Relaxed point defects in Ba4Ti3O10 (Fmm2)

Each is one defect in a periodic cell, named by the atoms that it adds and removes. Nearby atoms may have rearranged, and its site needn't be the most stable one. Unless it was free, the lattice is the bulk crystal's, which may come from another functional.

One O vacancy (Ba20O49Ti15, charge +2), loosely relaxed in r2SCAN:
84
Lattice="8.5529 0 2.8616 -2.851 0 8.5847 -2.851 -14.5815 0" pbc="T T T"
O 1.476 -10.586 1.527
O 1.408 -4.025 1.529
O 4.324 0 1.54
O -1.488 -14.503 1.611
O -1.486 -10.63 1.598
Ti 2.871 -10.592 2.802
Ba 5.708 -8.694 2.826
Ti 0.006 -4.12 2.801
Ti 5.718 -4.015 2.791
Ti 5.72 -0.008 2.783
Ba 0.056 -12.61 2.869
O 2.859 -12.587 2.95
Ba 5.709 -12.615 2.86
Ti -2.859 -10.326 2.872
Ba 0.068 -8.7 2.874
O 0.007 -5.989 2.934
Ba 2.887 -5.9 2.873
O 5.709 -5.931 2.919
O -0.001 -2.039 2.932
Ba 2.883 -1.991 2.86
Ti -0.004 -0.256 2.864
O 2.887 -8.664 2.97
O 5.729 -1.961 2.964
O -1.474 -10.632 4.345
O 1.372 -14.577 4.394
O -4.246 -14.504 4.361
O -1.467 -14.498 4.358
O 1.377 -10.594 4.387
O 4.342 -10.64 4.449
O -1.44 -4.007 4.375
O 1.436 -4.007 4.371
O 4.239 -3.981 4.378
O 7.166 -4.016 4.381
O 4.343 -14.498 4.465
Ti 2.828 -0.008 5.64
Ba 2.796 -12.612 5.729
Ti -0.023 -10.594 5.66
Ba 2.78 -8.69 5.734
Ba 5.678 -5.846 5.731
Ti 2.824 -4.027 5.657
Ba 5.668 -1.985 5.724
Ba -2.862 -12.606 5.822
O -0.019 -12.586 5.805
Ba -2.86 -8.679 5.816
O -0.045 -8.668 5.779
O 5.693 -8.527 5.773
O -2.856 -5.932 5.797
Ba -0.015 -5.897 5.751
O 2.834 -5.935 5.795
Ba -0.007 -1.994 5.77
O 2.812 -1.95 5.774
O 1.466 -14.574 7.241
O 1.456 -10.59 7.232
O 4.314 -10.631 7.201
O -1.394 -3.987 7.243
O 1.401 -3.983 7.243
O 4.3 -3.974 7.236
O -4.243 -14.578 7.267
O -1.461 -14.579 7.264
O -4.245 -10.589 7.255
O -1.454 -10.584 7.257
Ti -2.85 -10.589 8.545
Ti 2.845 -10.594 8.524
Ti -0.002 -4.025 8.533
Ti 5.7 -4.021 8.514
Ti 0.001 -0.013 8.528
Ti 5.701 -0.004 8.506
Ba 0.002 -12.616 8.593
Ba 0.005 -8.702 8.601
O 2.884 -8.667 8.624
Ba -2.852 -5.893 8.583
Ba 2.859 -5.884 8.59
Ba -2.846 -1.984 8.575
Ba 2.853 -1.97 8.582
O 5.733 -1.95 8.637
O -2.849 -12.586 8.68
O 2.861 -12.584 8.665
O -2.868 -8.655 8.694
O 0.013 -5.941 8.655
O -0.019 -1.966 8.689
O 1.419 -14.577 10.11
O 1.423 -10.588 10.095
O 1.465 -3.98 10.1
O 4.266 -3.973 10.094

One O vacancy (Ba20O49Ti15, charge +1, atomic moments summing to 0.9 μB), loosely relaxed in r2SCAN:
84
Lattice="8.5529 0 2.8616 -2.851 0 8.5847 -2.851 -14.5815 0" pbc="T T T"
O -1.482 -10.631 1.541
O 1.446 -10.589 1.491
O 1.411 -4.025 1.52
O 4.323 -0.006 1.538
O -1.488 -14.5 1.609
Ti 2.861 -14.576 2.787
Ti 0.005 -4.122 2.828
Ti 5.717 -4.009 2.817
Ba 0.052 -12.583 2.883
O 2.861 -12.607 2.934
Ba 5.706 -12.598 2.86
Ti 2.859 -10.579 2.879
Ti -2.852 -10.326 2.9
Ba 0.059 -8.731 2.901
Ba 5.711 -8.716 2.854
O 2.89 -8.646 2.944
O 0.007 -5.987 2.932
Ba 2.889 -5.909 2.886
O 5.71 -5.925 2.918
O -0.001 -2.034 2.925
Ba 2.885 -1.985 2.869
Ti -0.01 -0.248 2.869
O 5.732 -1.966 2.963
O -1.484 -10.644 4.289
O 1.414 -10.595 4.346
O -4.237 -14.511 4.354
O -1.464 -14.51 4.356
O 4.334 -10.639 4.395
O -1.434 -4.013 4.361
O 1.427 -4.01 4.36
O 4.247 -3.984 4.37
O 7.159 -4.017 4.373
O 4.231 -0.001 4.388
O 4.341 -14.5 4.457
Ti -0.021 -14.575 5.643
Ba 2.802 -12.587 5.749
Ba 5.678 -5.865 5.739
Ti 2.825 -4.021 5.68
Ba 5.665 -1.977 5.732
Ba -2.857 -12.573 5.814
O -0.013 -12.608 5.791
Ti 0.007 -10.579 5.759
Ba -2.853 -8.716 5.822
Ba 2.795 -8.72 5.765
O -0.038 -8.647 5.753
O 5.697 -8.517 5.775
O -2.857 -5.926 5.792
Ba -0.012 -5.908 5.772
O 2.836 -5.93 5.792
Ba -0.008 -1.988 5.78
O 2.813 -1.956 5.773
O 4.324 -10.637 7.148
O -4.269 -10.591 7.21
O -1.445 -10.585 7.219
O 1.421 -10.589 7.191
O -1.403 -3.989 7.234
O 1.405 -3.983 7.234
O 4.293 -3.978 7.224
O 4.316 -0.002 7.24
O -1.394 -0.002 7.264
O 1.392 -0.002 7.26
Ti -2.852 -14.579 8.526
Ti 2.838 -14.571 8.517
Ti 5.701 -4.014 8.539
Ba 0.002 -12.589 8.607
Ti -2.84 -10.578 8.607
Ti 2.84 -10.577 8.619
Ba 0.003 -8.73 8.63
O 2.88 -8.644 8.605
Ba -2.852 -5.907 8.593
Ba 2.853 -5.892 8.603
Ti -0.003 -4.021 8.56
Ba -2.845 -1.981 8.577
Ba 2.852 -1.966 8.589
O 5.735 -1.96 8.633
O -2.852 -12.601 8.663
O 2.86 -12.606 8.651
O -2.872 -8.641 8.67
O 0.01 -5.935 8.656
O -0.02 -1.969 8.69
O 1.435 -10.588 10.058
O 1.456 -3.98 10.092
O 4.269 -3.976 10.085
O 4.276 -0.005 10.101

One Ba vacancy (Ba19O50Ti15, charge -2), loosely relaxed in r2SCAN:
84
Lattice="8.5529 0 2.8616 -2.851 0 8.5847 -2.851 -14.5815 0" pbc="T T T"
O -1.41 -10.603 1.529
O 1.461 -10.624 1.533
O 1.415 -4.028 1.53
O 1.411 -0.016 1.53
O 4.308 -0.011 1.53
Ti -2.863 -10.499 2.743
Ti 2.861 -14.558 2.793
Ti -2.845 -14.544 2.789
Ti 2.909 -10.496 2.792
Ti 0.009 -4.006 2.808
Ti 5.704 -4.002 2.805
O -2.837 -12.624 2.931
Ba 0.018 -12.581 2.877
O 2.867 -12.634 2.948
Ba 5.702 -12.528 2.861
Ba -0.026 -8.705 2.86
O 2.724 -8.639 2.917
O -0.002 -5.967 2.944
Ba 2.916 -5.931 2.879
Ba 2.855 -1.98 2.874
O 5.707 -5.866 2.959
O 0.017 -2.016 2.955
O 5.706 -1.986 2.957
O -1.393 -10.596 4.398
O 1.391 -10.599 4.407
O 4.272 -10.604 4.388
O -1.444 -4.023 4.386
O 1.456 -4.02 4.389
O 4.252 -3.987 4.397
O 7.169 -3.989 4.39
O -1.445 -0.011 4.392
O 1.459 -0.012 4.396
O 4.251 -0.012 4.405
O 7.168 -0.014 4.394
Ti -0.002 -14.568 5.664
Ba -2.853 -12.583 5.73
Ba 2.852 -12.583 5.74
Ti -0.005 -10.554 5.683
Ba 2.871 -8.695 5.692
Ba 0 -5.895 5.747
Ba 5.703 -5.926 5.684
Ti 2.855 -4.013 5.675
Ba -0.003 -1.974 5.736
Ba 5.712 -1.98 5.739
O -0.003 -12.63 5.815
Ba -2.87 -8.695 5.781
O -0.003 -8.624 5.808
O -2.851 -5.969 5.811
O 2.858 -5.966 5.806
O 2.845 -2.013 5.819
O 5.694 -8.658 5.909
O -4.227 -10.588 7.202
O -1.439 -10.6 7.249
O 1.449 -10.604 7.242
O 4.25 -10.621 7.243
O -1.397 -4.026 7.249
O 4.3 -4.025 7.243
O 1.41 -4.023 7.252
O -1.403 -0.019 7.256
O 1.401 -0.015 7.26
O 4.305 -0.02 7.256
Ti -2.86 -14.547 8.519
Ti 2.849 -14.547 8.527
Ti -2.912 -10.493 8.54
O 2.867 -8.627 8.499
Ti -0.003 -4.01 8.538
Ti 5.694 -4.01 8.525
Ba -0.009 -12.579 8.6
Ti 2.86 -10.486 8.558
Ba 0.034 -8.693 8.624
Ba -2.903 -5.928 8.607
Ba -2.846 -1.984 8.596
Ba 2.849 -1.979 8.597
O -2.861 -12.637 8.663
O 2.849 -12.643 8.672
O -2.725 -8.644 8.663
O 0.008 -5.969 8.675
Ba 2.856 -5.927 8.66
O -0.007 -2.024 8.665
O 5.71 -2.025 8.662
O 1.391 -10.586 10.064
O 1.448 -3.987 10.101
O 4.266 -3.99 10.096
O 4.264 -0.017 10.117

One Ti vacancy (Ba20O50Ti14, charge -4), relaxed in r2SCAN:
84
Lattice="8.5529 0 2.8616 -2.851 0 8.5847 -2.851 -14.5815 0" pbc="T T T"
O -1.27 -10.603 1.305
O 1.412 -10.59 1.422
O 1.425 -4.016 1.526
O 1.423 -0.066 1.493
O 4.284 -0.043 1.517
Ti 2.829 -14.531 2.809
Ti 0.015 -4.003 2.81
Ti 5.694 -3.994 2.804
Ti 0.001 -0.008 2.788
O -2.847 -12.828 2.945
O 2.792 -12.672 2.907
Ba -0.099 -12.502 2.876
Ti 2.833 -10.491 2.901
Ba -0.199 -8.765 2.908
O 2.782 -8.573 2.879
Ba 2.85 -5.912 2.897
O 5.699 -5.949 2.932
O 5.685 -2.051 2.936
Ba 2.86 -1.97 2.874
Ba 5.695 -12.502 2.974
O 0.021 -5.957 2.955
O 0.013 -2.08 2.967
Ba 5.698 -8.758 3.102
O 4.117 -10.606 4.176
O 1.423 -10.585 4.345
O -1.436 -3.993 4.413
O 1.449 -4.009 4.388
O 4.235 -3.987 4.366
O 7.18 -3.988 4.365
O -1.459 -0.061 4.408
O 1.482 -0.058 4.397
O 7.133 -0.068 4.366
O 4.271 -0.046 4.391
O -1.262 -10.61 4.501
Ba -2.845 -8.762 5.578
Ti 0.018 -14.535 5.672
Ba -2.843 -12.508 5.653
Ba 2.952 -12.508 5.75
Ba 0.004 -5.911 5.743
Ti 2.837 -3.995 5.678
Ba 0.005 -1.966 5.745
Ba 5.699 -1.969 5.745
O 0.059 -12.675 5.813
Ti 0.026 -10.496 5.763
Ba 3.052 -8.762 5.766
O 0.069 -8.575 5.808
O 5.7 -8.203 5.774
O -2.853 -5.951 5.835
O 2.839 -5.949 5.813
Ba 5.703 -5.782 5.753
O 2.861 -2.046 5.822
O -4.269 -10.584 7.201
O -1.366 -10.593 7.187
O 1.404 -4.018 7.241
O -1.402 -0.041 7.245
O 1.415 -0.042 7.242
O 1.446 -10.594 7.264
O -1.404 -4.016 7.256
O 4.291 -3.989 7.27
O 4.311 -0.043 7.263
O 4.122 -10.607 7.367
Ti -2.858 -14.527 8.517
Ti 2.852 -14.535 8.548
Ti 0.002 -3.995 8.538
O -2.829 -12.673 8.601
Ba -0.001 -12.565 8.609
Ti -2.85 -10.489 8.602
Ti 2.848 -10.497 8.644
Ba 0.001 -8.7 8.628
O -2.817 -8.571 8.565
Ba -2.859 -5.909 8.605
Ba 2.863 -5.908 8.616
Ti 5.703 -3.994 8.553
Ba -2.857 -1.971 8.594
Ba 2.85 -1.967 8.601
O 2.831 -12.672 8.711
O 2.82 -8.575 8.701
O 0.003 -5.969 8.671
O 0.007 -2.06 8.655
O 5.698 -2.042 8.699
O 1.365 -10.592 10.082
O 1.451 -4.016 10.091
O 4.256 -4.006 10.111
O 4.243 -0.035 10.125

One Ti vacancy (Ba20O50Ti14, charge -3, atomic moments summing to 0.8 μB), loosely relaxed in r2SCAN:
84
Lattice="8.5529 0 2.8616 -2.851 0 8.5847 -2.851 -14.5815 0" pbc="T T T"
O -1.289 -10.544 1.322
O 1.412 -10.584 1.427
O 1.414 -4.028 1.525
O 1.424 -0.069 1.494
O 4.29 -0.03 1.523
Ti 2.833 -14.528 2.811
Ti 0.012 -4.007 2.815
Ti 5.695 -3.995 2.811
Ti 0.001 -0.012 2.788
O -2.847 -12.829 2.946
O 2.81 -12.655 2.919
Ba -0.107 -12.506 2.878
Ti 2.856 -10.507 2.907
Ba -0.073 -8.764 2.895
O 2.766 -8.576 2.874
Ba 2.854 -5.906 2.897
O 5.688 -2.052 2.934
Ba 2.862 -1.971 2.875
Ba 5.699 -12.505 2.983
Ba 5.701 -8.761 2.975
O -0.011 -5.978 2.954
O 5.696 -5.966 2.96
O 0.011 -2.09 2.968
O 4.137 -10.544 4.193
O 1.424 -10.582 4.341
O -1.447 -4.009 4.398
O 1.454 -4.03 4.388
O 4.256 -4.003 4.387
O 7.156 -4.005 4.385
O -1.459 -0.06 4.41
O 1.482 -0.059 4.399
O 7.134 -0.069 4.366
O 4.27 -0.033 4.392
O -1.281 -10.548 4.482
Ba -2.845 -12.511 5.645
Ti 0.017 -14.533 5.67
Ba 2.96 -12.509 5.747
Ba -2.846 -8.763 5.698
Ba 0.001 -5.909 5.747
Ti 2.837 -3.996 5.685
Ba 0.005 -1.968 5.747
Ba 5.697 -1.959 5.746
O 0.043 -12.657 5.801
Ti 0.001 -10.512 5.759
Ba 2.924 -8.763 5.777
O 0.087 -8.578 5.807
O 5.702 -8.263 5.772
O -2.85 -5.969 5.808
O 2.87 -5.968 5.813
Ba 5.701 -5.8 5.752
O 2.862 -2.049 5.818
O -4.271 -10.584 7.198
O -1.376 -10.586 7.184
O -1.402 -4.025 7.249
O 1.412 -4.026 7.24
O -1.404 -0.034 7.246
O 1.411 -0.032 7.246
O 1.445 -10.588 7.251
O 4.139 -10.548 7.348
O 4.304 -4.005 7.254
O 4.308 -0.031 7.263
Ti -2.862 -14.528 8.519
Ti 2.852 -14.533 8.547
O -2.81 -8.574 8.541
Ti 0.002 -3.998 8.538
O -2.841 -12.656 8.615
Ba -0.003 -12.566 8.609
Ti -2.853 -10.506 8.626
Ti 2.853 -10.512 8.621
Ba 0.002 -8.703 8.627
Ba -2.858 -5.907 8.612
Ba 2.862 -5.907 8.613
Ti 5.704 -3.995 8.555
Ba -2.858 -1.973 8.593
Ba 2.85 -1.966 8.602
O 2.843 -12.656 8.694
O 2.814 -8.578 8.721
O 0.003 -5.967 8.67
O 0.01 -2.058 8.654
O 5.695 -2.046 8.693
O 1.373 -10.586 10.079
O 1.452 -4.026 10.1
O 4.256 -4.025 10.113
O 4.246 -0.025 10.124

One interstitial Ba atom (Ba21O50Ti15, charge +2), loosely relaxed in r2SCAN:
86
Lattice="8.5529 0 2.8616 -2.851 0 8.5847 -2.851 -14.5815 0" pbc="T T T"
Ba -0.356 -5.692 0.332
O -1.439 -14.578 1.522
O -1.438 -10.635 1.488
O 1.483 -10.611 1.548
O 1.371 -3.952 1.498
O 4.297 -0.004 1.515
Ti -2.837 -10.654 2.724
Ti -2.847 -14.558 2.778
Ti 0.018 -3.865 2.819
Ti 5.604 -3.921 2.786
Ti 5.694 -0.006 2.781
O -2.829 -12.621 2.934
Ba 0.005 -12.613 2.86
Ba 5.725 -12.645 2.858
Ti 2.829 -10.672 2.918
Ba 0.01 -8.721 2.885
Ba 5.729 -8.717 2.906
O 0 -5.877 2.924
Ba 2.875 -5.871 2.862
O 5.672 -1.961 2.939
Ba 2.841 -1.93 2.851
O 2.833 -12.632 2.968
O 2.88 -8.694 3.004
O 5.619 -5.886 2.968
O 0.013 -1.953 2.964
O 1.535 -3.874 4.327
O -1.392 -14.578 4.401
O 1.383 -14.572 4.402
O 4.295 -10.669 4.374
O -1.398 -10.607 4.376
O 1.418 -10.638 4.404
O -1.427 -3.968 4.426
O 4.286 -3.917 4.376
O -1.45 -0.007 4.406
O 7.17 -0.008 4.388
O 7.109 -3.87 4.466
Ba -3.153 -8.888 5.407
Ba 0.332 -5.707 5.446
Ti -0.007 -14.566 5.653
Ba 2.832 -12.656 5.745
Ba -2.845 -12.646 5.731
Ti -0.036 -10.583 5.688
Ba 2.823 -8.722 5.724
O 5.68 -8.702 5.72
O 0.097 -8.597 5.703
O -2.953 -5.994 5.704
Ti 2.96 -3.91 5.679
Ba 0.018 -1.947 5.747
Ba 5.714 -1.93 5.749
O -0.034 -12.569 5.837
O 2.914 -5.877 5.774
Ba 5.68 -5.869 5.779
O 2.869 -1.959 5.829
O 4.188 -10.725 7.183
O -4.205 -10.614 7.218
O -1.417 -10.385 7.235
Ba -1.422 -7.288 7.202
O -1.432 -4.196 7.24
O 1.383 -3.986 7.244
O 4.314 -3.951 7.232
O 1.426 -10.639 7.278
O -1.389 -0.002 7.257
O 1.397 -0.01 7.26
O 4.312 -0.01 7.275
Ti 2.829 -10.725 8.526
Ti -2.832 -10.577 8.501
Ti -0.024 -4.025 8.501
Ti 5.727 -4.015 8.55
Ti 0.002 -0.017 8.513
Ti 5.701 -0.04 8.523
O -2.805 -12.556 8.623
Ba -0.019 -12.641 8.607
Ba 2.85 -5.869 8.601
Ba -2.864 -1.957 8.582
O -0.039 -2.014 8.617
Ba 2.845 -1.974 8.589
O 2.852 -12.636 8.686
O 2.863 -8.719 8.662
O -2.93 -8.591 8.744
O 0.079 -5.99 8.748
O 5.727 -2.021 8.703
Ba 0.314 -8.891 8.971
O 4.214 -3.971 10.123
O 1.404 -3.948 10.096
O 4.242 -0.01 10.117
O 1.465 -10.707 10.183

One interstitial Ti atom (Ba20O50Ti16, charge +4), loosely relaxed in r2SCAN:
86
Lattice="8.5529 0 2.8616 -2.851 0 8.5847 -2.851 -14.5815 0" pbc="T T T"
O 1.415 -10.573 1.534
O -1.388 -10.505 1.458
O 1.414 -3.974 1.486
O 1.416 -0.005 1.513
O 4.286 0 1.515
Ti -2.834 -10.6 2.73
Ti -2.839 -14.559 2.765
Ti 5.601 -3.987 2.78
Ti 0.003 -3.902 2.812
Ti 5.671 -0.015 2.781
O -2.8 -12.591 2.909
Ba 0.002 -12.62 2.889
Ba 5.687 -12.634 2.865
Ti 2.853 -10.625 2.887
Ba 0.006 -8.703 2.921
Ba 5.731 -8.697 2.87
O 0.014 -5.861 2.932
Ba 2.824 -5.903 2.858
Ba 2.843 -1.954 2.868
O 5.655 -1.997 2.9
O 2.796 -12.604 2.971
O 2.877 -8.68 2.981
O 5.637 -5.904 2.976
O 0.022 -1.957 2.953
O -1.368 -10.577 4.389
O 4.304 -10.632 4.364
O -1.445 -3.966 4.427
O 4.294 -3.955 4.38
O 1.551 -3.895 4.353
O 7.125 -3.89 4.447
O -1.457 0 4.401
O 1.482 -0.006 4.407
O 4.248 -0.016 4.399
O 7.166 -0.002 4.39
O 1.366 -10.494 4.465
Ba -3.034 -8.921 5.54
Ba 0.221 -5.655 5.547
Ba -2.852 -12.66 5.691
Ba 2.862 -12.636 5.717
Ti -0.047 -10.756 5.741
O 5.668 -8.688 5.747
Ti 2.946 -3.996 5.656
Ba 0.034 -1.93 5.713
Ba 5.725 -1.941 5.728
Ti 2.874 -0.079 5.653
O 0.006 -12.573 5.796
Ba 2.836 -8.697 5.75
O 2.906 -5.907 5.765
Ba 5.737 -5.885 5.789
O 2.89 -1.98 5.856
O -0.324 -8.301 6.131
O -2.518 -6.264 6.114
O 4.199 -10.696 7.188
Ti -1.425 -7.278 7.209
O -1.448 -3.926 7.243
O -1.463 -14.578 7.27
O 1.454 -14.571 7.263
O -1.412 -10.658 7.253
O -4.202 -10.602 7.264
O 1.424 -10.619 7.25
O 4.354 -4.097 7.295
O 1.373 -4.024 7.297
O -1.387 -0.017 7.258
O -2.516 -8.299 8.3
O -0.339 -6.251 8.319
Ti 2.844 -14.532 8.503
Ti -2.81 -10.753 8.523
Ti 2.84 -10.656 8.503
Ti -0.06 -3.855 8.511
Ti -0.007 -0.014 8.508
Ba 0.009 -12.666 8.635
Ba 2.849 -5.892 8.599
Ti 5.741 -3.839 8.597
O -0.003 -2.009 8.645
Ba 2.849 -1.979 8.596
Ba -2.908 -1.925 8.607
O -2.849 -12.587 8.659
O 2.854 -12.632 8.685
O 2.859 -8.732 8.664
O 5.684 -2.016 8.659
Ba 0.197 -8.915 8.85
Ba -3.102 -5.667 8.823
O 1.368 -4.083 10.06
O 4.213 -4.009 10.082
O 4.234 -0.007 10.121
O 1.425 -10.682 10.175

O in place of one Ba atom (Ba19O51Ti15, charge -2), loosely relaxed in r2SCAN:
85
Lattice="8.5529 0 2.8616 -2.851 0 8.5847 -2.851 -14.5815 0" pbc="T T T"
O 1.462 -10.671 1.541
O -1.415 -10.625 1.54
O 1.427 -4.045 1.524
O 1.408 -0.03 1.526
O 4.314 -0.03 1.537
Ti -2.85 -14.568 2.788
Ti 2.86 -14.528 2.798
Ti -2.869 -10.514 2.762
Ti 2.905 -10.511 2.791
Ti 0.03 -4.044 2.792
Ti 5.696 -3.892 2.817
O -2.842 -12.645 2.93
Ba 0.004 -12.599 2.881
Ba 5.712 -12.538 2.867
Ba -0.046 -8.727 2.859
O 2.68 -8.677 2.922
O -0.008 -5.98 2.949
Ba 2.988 -6.017 2.852
O 0.025 -2.018 2.948
Ba 2.837 -1.983 2.865
O 5.709 -2.028 2.945
O 2.871 -12.653 2.953
O 5.683 -5.902 3.271
O -1.393 -10.619 4.408
O 1.387 -10.629 4.413
O 4.269 -10.627 4.394
O -1.438 -4.018 4.409
O 1.464 -4.018 4.366
O 4.27 -3.974 4.396
O 7.168 -3.988 4.407
O -1.448 -0.04 4.4
O 1.46 -0.032 4.391
O 4.263 -0.04 4.396
O 7.157 -0.039 4.388
Ti 2.855 -4.02 5.643
Ba -2.849 -12.6 5.728
Ti -0.008 -10.564 5.695
Ba 2.881 -8.719 5.674
O 2.868 -5.971 5.747
Ba 0.009 -5.912 5.736
Ba 0.003 -1.992 5.733
Ti 2.853 0 5.657
O 0 -12.661 5.812
Ba 2.852 -12.606 5.755
Ba -2.892 -8.715 5.812
O 0.004 -8.642 5.814
O -2.83 -5.974 5.809
Ba 5.713 -5.952 5.83
O 2.846 -2.026 5.81
Ba 5.72 -1.988 5.763
O 5.683 -8.679 5.942
O 4.252 -10.668 7.243
O -4.222 -10.61 7.208
O 1.447 -10.641 7.239
O 1.379 -4.022 7.23
O 4.31 -4.02 7.245
O -1.434 -10.627 7.252
O -1.428 -4.03 7.257
O -1.4 -0.043 7.256
O 1.401 -0.039 7.258
O 4.3 -0.047 7.262
O 2.874 -8.666 8.425
Ti -2.859 -14.568 8.52
Ti 2.847 -14.556 8.534
Ba 2.841 -5.933 8.524
Ti -0.041 -4.048 8.521
Ti 5.707 -4.013 8.542
Ba -0.013 -12.592 8.591
Ti -2.901 -10.519 8.554
Ti 2.862 -10.497 8.556
Ba 0.062 -8.707 8.643
Ba -3.002 -6.021 8.603
O -0.018 -5.978 8.636
Ba -2.833 -1.989 8.606
Ba 2.835 -1.999 8.577
O -2.86 -12.657 8.663
O 2.845 -12.673 8.679
O -2.674 -8.686 8.685
O -0.002 -2.04 8.683
O 5.689 -2.05 8.691
O 1.391 -10.61 10.065
O 1.477 -4.062 10.132
O 4.232 -4.067 10.137
O 4.258 -0.038 10.124
O 2.894 -6.982 10.861

O in place of one Ba atom (Ba19O51Ti15, charge -4), loosely relaxed in r2SCAN:
85
Lattice="8.5529 0 2.8616 -2.851 0 8.5847 -2.851 -14.5815 0" pbc="T T T"
O 1.422 -10.68 1.527
O -1.295 -10.552 1.465
O 1.398 -4.077 1.523
O 1.417 -0.096 1.508
O 4.289 -0.023 1.547
Ti 2.837 -14.561 2.828
Ti 2.854 -10.503 2.827
O 5.601 -5.732 2.847
Ti -0.007 -4.056 2.805
Ti 5.675 -3.937 2.765
Ti -0.009 -0.022 2.8
O -2.838 -12.828 2.932
Ba -0.074 -12.554 2.909
Ba 5.703 -12.566 2.93
O 2.634 -8.632 2.891
O -0.021 -6.027 2.95
Ba 2.907 -5.968 2.877
Ba 2.831 -1.996 2.88
O 2.859 -12.65 2.991
Ba 0.009 -8.739 2.993
O 0.005 -2.124 2.975
O 5.668 -1.967 2.971
O 6.069 -8.112 3.515
O 4.219 -10.474 4.256
O 1.457 -10.628 4.434
O -1.467 -4.076 4.38
O 1.441 -4.068 4.39
O 4.22 -3.982 4.393
O 7.156 -4.019 4.367
O -1.45 -0.074 4.408
O 1.47 -0.074 4.417
O 7.139 -0.088 4.39
O 4.253 -0.037 4.419
O -1.255 -10.616 4.538
Ti 5.762 -9.461 4.518
Ba 5.686 -5.986 5.579
Ti 0.014 -14.577 5.686
Ba -2.848 -12.553 5.67
Ti 2.836 -4.044 5.682
Ba -0.008 -2.013 5.749
O 0.042 -12.683 5.843
Ba 2.955 -12.53 5.784
Ti 0.036 -10.588 5.781
Ba -2.849 -8.779 5.768
Ba 2.835 -8.754 5.839
O -2.887 -6.005 5.846
O 2.848 -6.009 5.796
Ba -0.032 -5.935 5.766
O 2.84 -2.059 5.838
Ba 5.696 -2.011 5.756
O 0.065 -8.616 5.867
O 5.627 -8.519 6.097
O 1.385 -4.057 7.241
O 4.283 -4.061 7.239
O -1.388 -10.678 7.265
O -4.224 -10.624 7.267
O 1.436 -10.64 7.318
O -1.427 -4.068 7.253
O -1.413 -0.051 7.252
O 4.306 -0.06 7.265
O 1.396 -0.043 7.266
O 4.124 -10.667 7.414
Ti -2.875 -14.557 8.531
Ti 5.678 -4.058 8.521
Ti -0.033 -4.038 8.549
Ti 2.854 -14.573 8.552
Ba 0.001 -12.614 8.634
Ti -2.826 -10.488 8.568
O -2.559 -8.668 8.62
O 2.838 -8.607 8.576
Ba -3.029 -6.058 8.613
O -0.031 -2.056 8.64
Ba -2.855 -2.015 8.59
Ba 2.833 -1.99 8.589
O -2.874 -12.68 8.672
O 2.832 -12.714 8.734
Ti 2.869 -10.48 8.683
Ba 0.071 -8.701 8.666
O 0.016 -5.995 8.686
Ba 2.846 -5.95 8.66
O 5.706 -2.073 8.667
O 1.347 -10.645 10.11
O 4.245 -3.966 10.074
O 1.401 -3.923 10.063
O 4.245 -0.052 10.138

O in place of one Ba atom (Ba19O51Ti15, charge -1, atomic moments summing to 0.9 μB), loosely relaxed in r2SCAN:
85
Lattice="8.5529 0 2.8616 -2.851 0 8.5847 -2.851 -14.5815 0" pbc="T T T"
O -1.418 -10.622 1.531
O 1.463 -10.64 1.535
O 1.39 -4.033 1.522
O 1.401 -0.037 1.529
O 4.313 -0.028 1.54
Ti -2.861 -14.542 2.784
Ti 2.857 -14.485 2.801
Ti -2.874 -10.495 2.75
Ti 2.908 -10.469 2.791
Ba -0.056 -8.729 2.846
Ti -0.013 -4.015 2.806
O -2.853 -12.655 2.922
Ba 0.004 -12.576 2.873
O 2.866 -12.637 2.947
Ba 5.711 -12.519 2.859
O 2.709 -8.631 2.912
Ba 2.804 -5.942 2.882
Ti 5.699 -3.857 2.85
O -0.018 -2.061 2.929
Ba 2.824 -1.985 2.871
O 5.707 -2.048 2.937
O -0.008 -5.979 2.951
O 5.547 -6.189 3.113
O -1.398 -10.609 4.397
O 1.386 -10.606 4.404
O 4.264 -10.616 4.389
O 4.3 -4.086 4.361
O 7.115 -4.08 4.366
O -1.446 -4.019 4.393
O 1.461 -4.03 4.376
O -1.452 -0.041 4.395
O 1.455 -0.043 4.385
O 4.263 -0.039 4.389
O 7.144 -0.04 4.385
Ti 0 -14.56 5.654
Ba -2.854 -12.583 5.722
Ti -0.014 -10.534 5.683
Ba 2.872 -8.71 5.688
Ba -0.002 -5.911 5.745
Ti 2.85 -4.021 5.672
Ba 0 -1.985 5.731
O -0.002 -12.662 5.797
Ba 2.842 -12.579 5.755
Ba -2.896 -8.703 5.806
O -0.005 -8.626 5.799
O -2.827 -5.973 5.799
O 2.849 -5.97 5.815
Ba 5.702 -5.951 5.825
O 2.872 -2.057 5.787
Ba 5.701 -1.984 5.774
O 5.682 -8.665 5.916
O -4.225 -10.603 7.205
O -1.44 -10.616 7.241
O 1.445 -10.623 7.239
O 4.248 -10.642 7.241
O 1.414 -4.021 7.239
O -1.395 -4.025 7.252
O 4.303 -4.032 7.253
O -1.395 -0.045 7.256
O 1.405 -0.045 7.251
O 4.302 -0.043 7.256
Ti -2.854 -14.548 8.521
Ti 2.845 -14.547 8.534
Ti -2.908 -10.493 8.548
O 2.86 -8.637 8.467
Ti -0.002 -4.015 8.53
Ti 5.708 -4.015 8.538
Ba -0.013 -12.575 8.585
Ti 2.856 -10.48 8.558
Ba 0.052 -8.712 8.623
Ba -2.828 -5.945 8.6
Ba 2.854 -5.932 8.59
Ba -2.824 -1.978 8.599
Ba 2.851 -1.979 8.577
O -2.857 -12.659 8.658
O 2.846 -12.669 8.674
O -2.695 -8.657 8.672
O -0.003 -5.969 8.664
O 0.016 -2.055 8.689
O 5.684 -2.06 8.695
O 1.391 -10.598 10.064
O 1.476 -4.084 10.147
O 4.254 -0.032 10.128
O 4.228 -4.104 10.159
O 3.244 -7.257 11.047
